Relaxed structures: F-43m YNiSb(110) on F-43m SiC(110)

1 cell of YNiSb(110) on 2 of SiC(110), with [1-10] along [001]; the film is strained by −2.5% and −2.5% in the plane and +1.8% along its normal. The learned potential PET-MAD placed the film on the substrate, for up to three pairs of terminations. DFT then relaxed up to 6 Å on each side of the interface, with the rest of the substrate held and the rest of the film rigid, and the same atoms of each slab alone.

The strained slab of F-43m YNiSb(110) alone (10 Ni, 10 Sb and 10 Y atoms), relaxed in r2SCAN+rVV10:
30
Lattice="0 4.3503 0 -6.1523 0 0 0 0 33.6" pbc="T T F"
Sb -2.733 1.712 6.474
Y -5.801 1.712 6.569
Ni -1.256 3.887 6.784
Ni -4.362 1.712 8.849
Sb -5.813 3.887 8.825
Y -2.737 3.887 8.841
Y -5.826 1.712 11.109
Sb -2.764 1.712 11.117
Ni -1.229 3.887 11.126
Ni -4.305 1.712 13.383
Sb -5.836 3.887 13.382
Y -2.742 3.888 13.384
Y -5.818 1.712 15.656
Sb -2.76 1.712 15.655
Ni -1.229 3.887 15.656
Ni -4.305 1.712 17.928
Sb -5.836 3.887 17.927
Y -2.742 3.888 17.929
Y -5.818 1.712 20.201
Sb -2.76 1.712 20.2
Ni -1.229 3.887 20.201
Ni -4.305 1.712 22.473
Sb -5.836 3.887 22.472
Y -2.742 3.888 22.474
Y -5.821 1.711 24.732
Ni -1.252 3.886 24.739
Sb -2.747 1.712 24.753
Ni -4.362 1.71 26.829
Y -2.698 3.888 27.038
Sb -5.783 3.884 27.087
